Relaxed point defects in Ag2CuSbS4 (Pmn21)

Each is one defect in a periodic cell, named by the atoms that it adds and removes. Nearby atoms may have rearranged, and its site needn't be the most stable one. Unless it was free, the lattice is the bulk crystal's, which may come from another functional.

Ag in place of one Sb atom (Ag13Cu6S24Sb5, charge -5, atomic moments summing to 0.8 μB), loosely relaxed in r2SCAN:
48
Lattice="0 7.0933 -6.6022 7.6484 0 -6.6022 -7.6484 -7.0933 -6.6022" pbc="T T T"
S 0.021 0.98 -17.539
Ag 1.997 2.436 -16.574
Sb 0.019 -1.176 -16.505
S -3.743 -1.015 -14.229
S -1.145 -4.481 -14.111
S 0.087 -0.865 -14.129
S 1.867 2.445 -14.042
Cu 0.06 1.253 -13.284
Ag 5.494 4.723 -13.315
Cu 0.051 -6.147 -13.203
Sb 3.721 1.108 -13.207
Sb -3.713 1.18 -13.24
Ag -1.885 -2.341 -13.103
Ag 2.021 -2.296 -13.113
S -0.038 1.104 -11.065
S -3.805 0.886 -10.861
S -3.827 -6.072 -10.845
S 3.836 1.061 -10.762
S -1.952 -2.343 -10.659
S 2.047 -2.309 -10.671
S 5.658 4.84 -10.724
S -5.677 -2.423 -10.644
S 2.211 4.637 -10.464
Cu -3.796 -1.302 -10.077
Ag -1.913 -4.674 -9.939
Cu 3.87 6.055 -9.948
Ag -5.768 -4.855 -9.819
Ag -0.006 -1.041 -9.848
Cu 3.626 -1.018 -9.813
Ag 1.734 2.199 -9.77
Ag -1.835 2.279 -9.819
Ag 5.724 2.431 -9.836
S -3.768 -1.007 -7.762
S 3.679 -0.824 -7.536
S -0.037 5.983 -7.538
S -1.779 -4.665 -7.404
S -0.07 -1.138 -7.411
S -5.787 -4.857 -7.287
S 1.563 2.224 -7.28
S -1.878 2.224 -7.242
Sb 3.9 1.481 -6.71
Ag 1.978 4.652 -6.633
Cu -0.119 0.902 -6.504
Ag -1.965 -2.294 -6.329
Ag 1.793 -2.306 -6.34
S -0.047 0.887 -4.215
S -2.277 -2.314 -3.852
Sb -0.011 -1.364 -3.366

Ag in place of one Sb atom (Ag13Cu6S24Sb5, charge -1, atomic moments summing to 0.8 μB), loosely relaxed in r2SCAN:
48
Lattice="0 7.0933 -6.6022 7.6484 0 -6.6022 -7.6484 -7.0933 -6.6022" pbc="T T T"
S 0.01 1.031 -17.524
Sb -0.005 -1.131 -16.519
Ag 1.97 2.425 -16.461
S -3.826 -1 -14.271
S 0.001 -1.008 -14.132
S 1.851 2.318 -13.95
Cu 0.003 -5.977 -13.232
Sb -3.825 1.144 -13.206
Cu 0.022 1.126 -13.231
Sb 3.812 1.094 -13.222
Ag 5.64 4.692 -13.179
Ag -1.949 -2.315 -13.071
Ag 1.985 -2.268 -13.035
S -0.023 0.99 -11.024
S -3.75 -6.064 -10.808
S -3.797 0.964 -10.831
S 3.843 1.074 -10.814
S -5.692 -2.366 -10.63
S -2.018 -2.291 -10.624
S 2.106 -2.321 -10.597
S 2.033 4.719 -10.576
S 5.66 4.778 -10.637
Cu -3.849 -1.197 -10.037
Cu 3.809 6.008 -9.964
Ag -1.845 -4.61 -9.853
Ag 0.013 -1.179 -9.876
Cu 3.786 -1.03 -9.919
Ag 1.736 2.279 -9.884
Ag -1.743 2.366 -9.927
Ag -5.742 -4.808 -9.797
Ag 5.812 2.371 -9.81
S -3.804 -1.04 -7.691
S 3.792 -1.009 -7.641
S -0.038 6.089 -7.532
S 0.013 -1.069 -7.432
S -1.863 -4.764 -7.328
S -5.817 -4.748 -7.294
S -1.846 2.26 -7.342
S 1.807 2.291 -7.33
S 5.801 2.333 -7.292
Cu -0.007 1.02 -6.632
Sb 3.813 1.143 -6.602
Ag 1.916 4.752 -6.558
Ag 1.862 -2.375 -6.516
Ag -1.893 -2.313 -6.506
S 0.007 1.005 -4.322
S -2.022 -2.274 -3.977
Sb 0.017 -1.174 -3.328

Cu in place of one S atom (Ag12Cu7S23Sb6, charge +1), loosely relaxed in r2SCAN:
48
Lattice="0 7.0933 -6.6022 7.6484 0 -6.6022 -7.6484 -7.0933 -6.6022" pbc="T T T"
Sb -0.075 -0.943 -16.72
Ag 2.348 2.678 -16.209
S -0.078 -0.942 -14.301
S -3.908 -1.024 -14.236
S -1.858 2.286 -13.887
Cu 0.093 -6.035 -13.803
S 1.86 2.372 -13.817
S -1.757 -4.831 -13.561
Cu 0.045 1.091 -13.314
Ag -1.92 -2.234 -13.205
Ag 1.804 -2.167 -13.24
Sb -3.852 1.116 -13.193
Sb 3.858 1.169 -13.155
Ag 5.566 4.799 -12.918
Cu -1.318 -6.313 -11.653
S -0.054 1.019 -10.985
S -3.958 0.993 -10.803
S 4.047 1.061 -10.776
S 1.944 -2.264 -10.735
S -2.041 -2.212 -10.696
S -5.76 -2.347 -10.555
S 1.999 4.589 -10.595
S 5.743 4.561 -10.452
Cu 3.814 -1.105 -10.065
Cu -3.94 -1.116 -9.922
Sb -0.031 -1.114 -9.924
Cu 3.832 5.752 -9.893
Ag -5.792 -4.798 -9.775
Ag 1.959 2.107 -9.829
Ag -1.944 2.263 -9.786
Ag -2.521 -4.407 -9.681
Ag 6.245 2.241 -9.521
S 3.87 -1.024 -7.738
S -3.829 -0.956 -7.639
S -0.05 -1.065 -7.535
S -0.055 5.956 -7.534
S -5.793 -4.695 -7.258
S 1.767 2.326 -7.319
S -1.842 2.361 -7.286
Cu -0.037 1.079 -6.704
Sb 3.724 1.086 -6.668
Ag -2.075 -2.371 -6.538
Ag 1.972 -2.205 -6.487
Ag 1.91 4.75 -6.43
S 0.144 0.872 -4.38
S 4.127 0.744 -4.263
S -1.989 -2.388 -4.025
Sb 0.031 -1.291 -3.342

Cu in place of one S atom (Ag12Cu7S23Sb6, charge -1), loosely relaxed in r2SCAN:
48
Lattice="0 7.0933 -6.6022 7.6484 0 -6.6022 -7.6484 -7.0933 -6.6022" pbc="T T T"
Sb 0.192 -0.87 -16.448
Ag 2.349 2.605 -16.233
S -4.224 -0.97 -14.308
S -0.086 -1.14 -14.009
S -1.869 2.17 -13.87
S 1.819 2.315 -13.839
Cu -0.054 -5.624 -13.663
Ag -2.28 -2.208 -13.415
Cu 0.036 0.984 -13.238
Sb -3.97 1.135 -13.213
Sb 3.869 1.165 -13.217
Ag 2.057 -1.994 -13.148
Ag 5.587 4.618 -12.97
Cu 5.895 7.018 -11.702
S -3.549 -6.188 -10.869
S -0.005 1.036 -10.926
S -1.938 -2.276 -10.826
S -3.922 0.937 -10.817
S 3.984 1.012 -10.841
S 2.074 4.656 -10.769
S 2.075 -2.263 -10.663
S -5.663 -2.48 -10.377
S 5.871 4.745 -10.341
Cu -3.812 -1.223 -10.051
Cu 4.003 -1.132 -10.055
Sb 0.035 -1.148 -9.99
Ag 6.143 2.201 -10.016
Cu 3.821 5.877 -9.969
Ag 1.987 2.306 -9.903
Ag -1.951 2.315 -9.842
Ag -6.277 -4.839 -9.557
Ag -2.362 -4.368 -9.626
S 3.948 -1.027 -7.772
S -3.705 -0.92 -7.761
S -0.068 -1.113 -7.604
S 5.683 2.496 -7.5
S 1.812 2.317 -7.385
S -1.784 2.321 -7.321
S -5.82 -4.488 -7.149
Cu 0.055 1.026 -6.781
Sb 3.842 1.136 -6.717
Ag -2.086 -2.444 -6.581
Ag 1.994 -2.169 -6.618
S -0.101 6.458 -6.418
Ag 1.756 4.615 -6.316
S 0.247 0.732 -4.495
S -1.869 -2.408 -4.113
Sb 0.131 -1.296 -3.111

Cu in place of one S atom (Ag12Cu7S23Sb6, charge -3), loosely relaxed in r2SCAN:
48
Lattice="0 7.0933 -6.6022 7.6484 0 -6.6022 -7.6484 -7.0933 -6.6022" pbc="T T T"
S -0.029 0.792 -17.638
Sb -0.025 -1.357 -16.567
Ag 1.713 2.363 -16.622
S -3.896 -0.839 -14.191
S -0.466 2.699 -14.207
S 0.047 -1.219 -14.114
Cu 1.606 2.392 -13.892
Cu -0.069 -6.054 -13.337
Sb 3.733 1.276 -13.28
Sb -3.674 1.406 -13.217
Ag 5.632 4.788 -13.159
Ag 2.119 -2.389 -13.067
Ag -2.06 -2.208 -13.105
Cu -0.244 0.737 -13.149
S -0.092 0.875 -10.937
S 3.877 1.053 -10.878
S -3.735 -6.034 -10.76
S -3.946 0.998 -10.801
S -5.585 -2.453 -10.61
S -2.291 -2.374 -10.628
S 2.297 4.59 -10.649
S 5.492 4.735 -10.635
S 2.122 -2.35 -10.528
Ag -1.623 -4.673 -9.881
Sb -0.096 -1.34 -9.91
Cu -3.956 -1.058 -9.864
Cu 3.787 -0.982 -9.929
Ag 1.831 2.211 -9.863
Ag -1.925 2.295 -9.852
Ag 5.873 2.358 -9.854
Cu 3.803 6.089 -9.86
Ag -5.783 -4.864 -9.732
S -3.752 -0.962 -7.585
S 3.797 -0.915 -7.648
S -0.078 6.027 -7.645
S 0.011 -0.786 -7.546
S -1.841 2.36 -7.308
S 1.837 2.441 -7.324
S 5.789 2.357 -7.298
S -5.885 -4.808 -7.229
Sb 3.797 1.234 -6.57
Cu 0.025 1.279 -6.571
Ag -1.75 -2.352 -6.488
Ag 1.878 4.919 -6.499
Ag 1.833 -2.081 -6.403
S 0.008 0.915 -4.31
S -2.343 -2.458 -4.079
Sb -0.037 -1.423 -3.49

Cu in place of one Sb atom (Ag12Cu7S24Sb5, charge -4), loosely relaxed in r2SCAN:
48
Lattice="0 7.0933 -6.6022 7.6484 0 -6.6022 -7.6484 -7.0933 -6.6022" pbc="T T T"
S -0.002 1.011 -17.547
Sb 0.04 -1.154 -16.526
Ag 1.934 2.479 -16.509
S -3.756 -1.056 -14.186
S 0.056 -0.956 -14.131
S -1.479 -4.64 -14.047
S 1.817 2.381 -13.971
Ag 5.563 4.742 -13.312
Cu 0.06 -6.049 -13.226
Cu 0.026 1.141 -13.196
Sb 3.76 1.13 -13.208
Sb -3.745 1.154 -13.204
Ag -1.872 -2.377 -13.009
Ag 2.02 -2.286 -12.986
S -0.042 0.821 -10.977
S -3.821 0.977 -10.821
S 3.835 1.048 -10.776
S -3.787 -6.121 -10.717
S -5.623 -2.384 -10.652
S 5.691 4.81 -10.732
S -1.87 -2.262 -10.568
S 1.897 -2.237 -10.55
S 2.134 4.668 -10.573
Cu -3.774 -1.21 -10.037
Cu -0.043 -1.154 -9.876
Cu 3.653 -1.038 -9.851
Ag 1.658 2.229 -9.908
Ag -1.7 2.322 -9.919
Ag 5.796 2.418 -9.899
Cu 3.877 5.952 -9.887
Ag -5.736 -4.805 -9.818
Ag -1.944 -4.608 -9.85
S -3.797 -1.017 -7.7
S -0.027 -1.064 -7.63
S 3.72 -0.842 -7.554
S -0.009 6.046 -7.572
S 1.616 2.211 -7.394
S -5.762 -4.803 -7.288
S -1.783 -4.689 -7.3
S -1.871 2.264 -7.315
Cu -0.109 0.924 -6.602
Sb 3.879 1.406 -6.594
Ag 1.907 4.622 -6.625
Ag 1.762 -2.278 -6.494
Ag -1.81 -2.214 -6.411
S -0.004 0.933 -4.315
S -2.205 -2.31 -3.92
Sb -0.011 -1.288 -3.384

Cu in place of one Sb atom (Ag12Cu7S24Sb5, charge -2, atomic moments summing to 1.7 μB), relaxed in r2SCAN:
48
Lattice="0 7.0933 -6.6022 7.6484 0 -6.6022 -7.6484 -7.0933 -6.6022" pbc="T T T"
S 0.003 0.993 -17.536
Sb 0.009 -1.164 -16.515
Ag 1.901 2.449 -16.463
S -3.81 -0.995 -14.274
S -0.001 -1.018 -14.132
S 1.841 2.316 -13.931
Cu 0.003 -5.975 -13.248
Sb -3.816 1.147 -13.197
Cu 0.015 1.11 -13.18
Sb 3.802 1.099 -13.216
Ag 5.618 4.698 -13.175
Ag -1.962 -2.281 -12.998
Ag 1.95 -2.252 -12.97
S -0.038 0.841 -10.955
S -3.729 -6.051 -10.812
S -3.821 1 -10.819
S 3.848 1.053 -10.812
S -5.634 -2.348 -10.615
S 2.016 4.714 -10.593
S 5.652 4.753 -10.633
S 1.916 -2.265 -10.52
S -1.884 -2.227 -10.547
Cu -3.775 -1.159 -9.993
Cu 3.81 6.007 -9.98
Cu 0.017 -1.168 -9.912
Cu 3.73 -1.08 -9.945
Ag 1.716 2.233 -9.893
Ag -1.706 2.334 -9.923
Ag -5.745 -4.806 -9.812
Ag -1.774 -4.582 -9.835
Ag 5.844 2.334 -9.819
S -3.819 -1.05 -7.659
S 0.012 -1.048 -7.657
S 3.783 -1.003 -7.648
S -0.042 6.082 -7.539
S -1.846 -4.768 -7.3
S -5.804 -4.744 -7.295
S -1.846 2.26 -7.344
S 1.836 2.314 -7.324
S 5.808 2.356 -7.292
Cu 0.005 1.005 -6.726
Sb 3.827 1.145 -6.609
Ag -1.822 -2.265 -6.528
Ag 1.77 -2.34 -6.529
Ag 1.928 4.78 -6.54
S 0.022 0.976 -4.383
S -2.043 -2.288 -3.997
Sb 0 -1.183 -3.342

Cu in place of one Sb atom (Ag12Cu7S24Sb5, charge -3, atomic moments summing to 0.9 μB), loosely relaxed in r2SCAN:
48
Lattice="0 7.0933 -6.6022 7.6484 0 -6.6022 -7.6484 -7.0933 -6.6022" pbc="T T T"
S 0.013 1.032 -17.524
Sb 0.017 -1.15 -16.546
Ag 1.912 2.514 -16.518
S -3.788 -1.018 -14.29
S 0.022 -0.982 -14.157
S 1.86 2.359 -13.974
Cu 0.052 -5.999 -13.224
Sb -3.793 1.132 -13.206
Sb 3.793 1.1 -13.207
Cu 0.05 1.151 -13.203
Ag 5.605 4.685 -13.233
Ag -1.925 -2.273 -13
Ag 1.945 -2.24 -12.974
S -0.028 0.803 -11
S -3.738 -6.052 -10.802
S -3.835 1.007 -10.829
S 3.86 1.097 -10.777
S 5.66 4.765 -10.676
S -5.627 -2.349 -10.645
S -1.889 -2.203 -10.553
S 1.911 -2.206 -10.546
S 2.04 4.68 -10.55
Cu -3.785 -1.15 -10.008
Cu 3.822 5.995 -9.986
Ag -1.851 -4.554 -9.852
Cu -0.016 -1.14 -9.871
Cu 3.714 -1.031 -9.943
Ag 1.668 2.163 -9.86
Ag -1.663 2.296 -9.924
Ag -5.755 -4.79 -9.812
Ag 5.87 2.368 -9.82
S -3.809 -1.04 -7.677
S -0.051 -1.097 -7.609
S 3.753 -1.019 -7.647
S -0.025 6.071 -7.521
S -1.831 -4.759 -7.312
S -5.771 -4.748 -7.307
S -1.846 2.247 -7.345
S 1.802 2.287 -7.305
S 5.855 2.348 -7.284
Cu -0.032 0.956 -6.72
Sb 3.836 1.136 -6.618
Ag 1.946 4.746 -6.58
Ag 1.745 -2.334 -6.477
Ag -1.873 -2.299 -6.449
S 0.029 0.957 -4.344
S -2.084 -2.307 -3.926
Sb 0.001 -1.215 -3.333

Cu in place of one Sb atom (Ag12Cu7S24Sb5, charge -5, atomic moments summing to 0.9 μB), relaxed in r2SCAN:
48
Lattice="0 7.0933 -6.6022 7.6484 0 -6.6022 -7.6484 -7.0933 -6.6022" pbc="T T T"
S 0.011 0.98 -17.567
Sb 0.06 -1.184 -16.548
Ag 1.916 2.471 -16.536
S -3.762 -1.036 -14.2
S 0.058 -0.927 -14.168
S -1.358 -4.567 -14.06
S 1.815 2.391 -13.986
Cu 0.067 -6.108 -13.254
Ag 5.541 4.743 -13.304
Sb 3.751 1.146 -13.198
Sb -3.734 1.168 -13.219
Cu 0.032 1.156 -13.204
Ag -1.87 -2.336 -13.033
Ag 1.958 -2.279 -13.01
S -0.052 0.844 -10.988
S -3.765 -6.064 -10.751
S -3.827 0.959 -10.835
S 3.825 1.038 -10.765
S 5.678 4.818 -10.722
S -5.58 -2.406 -10.645
S -1.84 -2.247 -10.578
S 1.879 -2.232 -10.563
S 2.245 4.635 -10.522
Cu -3.736 -1.228 -10.015
Ag -1.87 -4.598 -9.89
Ag 1.655 2.224 -9.889
Ag -1.71 2.33 -9.891
Ag 5.776 2.394 -9.877
Cu 3.893 6.038 -9.93
Ag -5.752 -4.838 -9.825
Cu -0.019 -1.12 -9.847
Cu 3.63 -1.066 -9.836
S -3.826 -1.003 -7.687
S -0.052 -1.093 -7.597
S -0.032 6.013 -7.586
S 3.683 -0.858 -7.536
S 1.574 2.257 -7.371
S -5.779 -4.82 -7.288
S -1.764 -4.695 -7.323
S -1.837 2.239 -7.281
Sb 3.884 1.436 -6.661
Cu -0.083 0.908 -6.582
Ag 1.906 4.657 -6.609
Ag 1.691 -2.274 -6.372
Ag -1.879 -2.214 -6.386
S -0.006 0.901 -4.279
S -2.28 -2.34 -3.928
Sb 0.002 -1.365 -3.424

Cu in place of one Sb atom (Ag12Cu7S24Sb5, charge -1, atomic moments summing to 0.8 μB), relaxed in r2SCAN:
48
Lattice="0 7.0933 -6.6022 7.6484 0 -6.6022 -7.6484 -7.0933 -6.6022" pbc="T T T"
S 0.004 1.028 -17.533
Sb 0.016 -1.135 -16.518
Ag 1.908 2.464 -16.447
S -3.803 -1 -14.268
S 0.003 -1.026 -14.133
S 1.831 2.303 -13.919
Cu 0.002 -5.967 -13.244
Sb -3.822 1.146 -13.201
Cu 0.023 1.085 -13.169
Sb 3.807 1.096 -13.21
Ag 5.643 4.686 -13.175
Ag -1.936 -2.298 -12.998
Ag 1.957 -2.275 -12.976
S -0.033 0.828 -10.955
S -3.725 -6.051 -10.803
S -3.82 1.009 -10.819
S 3.835 1.038 -10.8
S -5.637 -2.347 -10.621
S 2.003 4.713 -10.606
S 5.67 4.772 -10.633
S 1.91 -2.253 -10.525
S -1.875 -2.185 -10.548
Cu -3.792 -1.156 -10.007
Ag -1.704 2.335 -9.952
Cu 3.801 6.001 -9.977
Cu 0.014 -1.162 -9.897
Cu 3.728 -1.087 -9.925
Ag 1.712 2.24 -9.897
Ag -5.745 -4.808 -9.817
Ag -1.807 -4.556 -9.838
Ag 5.821 2.349 -9.819
S -3.82 -1.053 -7.653
S 0.013 -1.051 -7.654
S 3.791 -1.019 -7.639
S -0.036 6.09 -7.536
S -1.846 2.248 -7.35
S -1.84 -4.775 -7.3
S -5.809 -4.741 -7.301
S 1.826 2.302 -7.337
S 5.793 2.349 -7.289
Cu 0.013 0.998 -6.716
Ag 1.788 -2.341 -6.563
Sb 3.818 1.136 -6.599
Ag -1.825 -2.273 -6.541
Ag 1.933 4.771 -6.549
S 0.009 0.981 -4.376
S -2.029 -2.296 -4
Sb 0.001 -1.174 -3.333

Sb in place of one S atom (Ag12Cu6S23Sb7, charge -1), relaxed in r2SCAN:
48
Lattice="0 7.0933 -6.6022 7.6484 0 -6.6022 -7.6484 -7.0933 -6.6022" pbc="T T T"
Sb 0.108 -1.273 -16.486
Ag 1.567 2.441 -16.279
S -0.088 -1.2 -14.076
S -3.969 -1.059 -14.144
S 1.747 2.31 -13.804
Cu -0.181 -5.855 -13.644
S -1.88 2.217 -13.557
Ag -2.124 -2.455 -13.163
Cu 0.021 0.902 -13.222
Sb -3.972 1.095 -13.158
Sb 3.807 1.166 -13.242
Ag 1.886 -2.411 -13.089
Ag 5.516 4.814 -13.059
Sb -0.388 -5.844 -11.115
S -0.018 1.041 -10.929
S 3.988 0.997 -10.877
S -4.096 1.137 -10.754
S -2.005 -2.093 -10.67
S 2.257 4.867 -10.656
S -5.561 -2.471 -10.602
S 2.059 -2.289 -10.604
S 5.835 4.511 -10.556
S -2.765 -6.232 -10.52
Ag 2.032 2.375 -10.092
Ag -5.143 -4.997 -9.977
Cu 3.931 -1.106 -9.993
Cu -3.936 -0.987 -9.957
Sb 0.064 -1.09 -9.904
Ag -1.966 2.357 -9.857
Ag 6.09 2.077 -9.815
Cu 4.156 5.872 -9.824
Ag -2.217 -4.062 -9.252
S -3.928 -0.988 -7.666
S 3.814 -0.909 -7.727
S 1.64 2.407 -7.639
S -0.099 6.114 -7.597
S -5.845 -4.773 -7.495
S -0.036 -1.052 -7.516
S 5.483 2.309 -7.42
S -1.864 2.312 -7.33
Cu 0.034 1.099 -6.701
Ag -2.071 -2.32 -6.633
Ag 2.035 -2.276 -6.575
Sb 3.468 1.175 -6.476
Ag 1.7 4.659 -6.489
S 0.318 0.975 -4.407
S -1.878 -2.302 -4.104
Sb 0.159 -1.195 -3.366

Sb in place of one Ag atom (Ag11Cu6S24Sb7, charge +2), relaxed in r2SCAN:
48
Lattice="0 7.0933 -6.6022 7.6484 0 -6.6022 -7.6484 -7.0933 -6.6022" pbc="T T T"
S -0.101 0.833 -17.696
Sb -0.008 -1.3 -16.496
Sb 1.754 2.303 -16.506
S -3.873 -0.986 -14.297
S -0.073 -1.021 -14.13
S 1.906 2.344 -13.769
Cu 0.001 -5.965 -13.421
Cu 0.045 1.099 -13.291
Sb -3.832 1.17 -13.328
Ag 1.902 -2.277 -13.194
Ag -2.093 -2.308 -13.133
Sb 3.931 1.107 -13.133
Ag 5.657 4.745 -13.122
S -0.052 1.018 -10.987
S -3.744 -6.077 -10.819
S 3.844 1.037 -10.767
S -3.777 1.084 -10.811
S 2.048 -2.188 -10.682
S -5.628 -2.373 -10.604
S -1.997 -2.301 -10.615
S 1.973 4.702 -10.588
S 5.628 4.728 -10.601
Cu 3.777 5.97 -10.003
Ag -1.778 -4.724 -9.861
Cu -3.872 -1.055 -9.949
Sb -0.048 -1.096 -9.905
Cu 3.884 -1.056 -9.905
Ag -5.723 -4.837 -9.848
Ag 1.845 2.26 -9.78
Ag 5.853 2.321 -9.799
Ag -1.759 2.405 -9.717
S -3.82 -0.984 -7.649
S 3.844 -0.992 -7.626
S -0.031 -1.056 -7.528
S -0.026 6.048 -7.531
S -1.812 -4.764 -7.316
S -5.825 -4.712 -7.322
S 1.855 2.331 -7.283
S 5.806 2.367 -7.287
S -1.772 2.303 -7.233
Cu 0.071 1.05 -6.652
Sb 3.839 1.16 -6.602
Ag -2.017 -2.348 -6.51
Ag 1.947 -2.225 -6.47
Ag 1.922 4.777 -6.516
S 0.012 0.969 -4.354
S -1.967 -2.33 -4.003
Sb 0.017 -1.158 -3.308

Sb in place of one Cu atom (Ag12Cu5S24Sb7, charge +2), loosely relaxed in r2SCAN:
48
Lattice="0 7.0933 -6.6022 7.6484 0 -6.6022 -7.6484 -7.0933 -6.6022" pbc="T T T"
S 0.011 1.034 -17.194
Sb 0.01 -1.252 -16.404
Ag 2.062 2.344 -16.324
S -3.92 -0.917 -14.321
S -0.062 -1.11 -14.041
S -1.732 2.296 -13.879
S 1.847 2.338 -13.851
Sb 0.001 -6.029 -13.248
Cu 0.076 1.026 -13.224
Sb -3.7 1.161 -13.192
Sb 3.829 1.156 -13.209
Ag -2.136 -2.193 -13.054
Ag 5.475 4.742 -13.072
Ag 1.984 -2.127 -13.007
S -3.757 -6.081 -10.867
S -0.009 0.979 -10.943
S -3.768 1.016 -10.82
S 3.879 1.008 -10.83
S 2.02 4.669 -10.661
S 1.982 -2.367 -10.559
S -5.643 -2.348 -10.591
S -1.991 -2.309 -10.592
S 5.647 4.796 -10.592
Cu -3.845 -1.088 -9.978
Cu 3.819 -1.128 -10.038
Ag 5.872 2.372 -9.977
Cu 3.759 5.983 -10.023
Ag -5.75 -4.82 -9.892
Sb 0.005 -1.144 -9.888
Ag -1.963 -4.649 -9.763
Ag 1.902 2.247 -9.834
Ag -1.811 2.351 -9.789
S -3.821 -0.961 -7.684
S 3.842 -0.951 -7.739
S -0.075 5.725 -7.659
S -0.021 -1.051 -7.509
S -5.575 -4.531 -7.4
S 5.58 2.501 -7.439
S -1.849 2.346 -7.289
S 1.749 2.36 -7.331
Cu -0.041 1.091 -6.694
Ag -2.034 -2.357 -6.6
Ag 1.996 -2.286 -6.573
Sb 3.669 1.138 -6.637
Ag 1.992 4.785 -6.473
S 0.024 0.955 -4.382
S -2.023 -2.38 -4.086
Sb -0.003 -1.26 -3.498
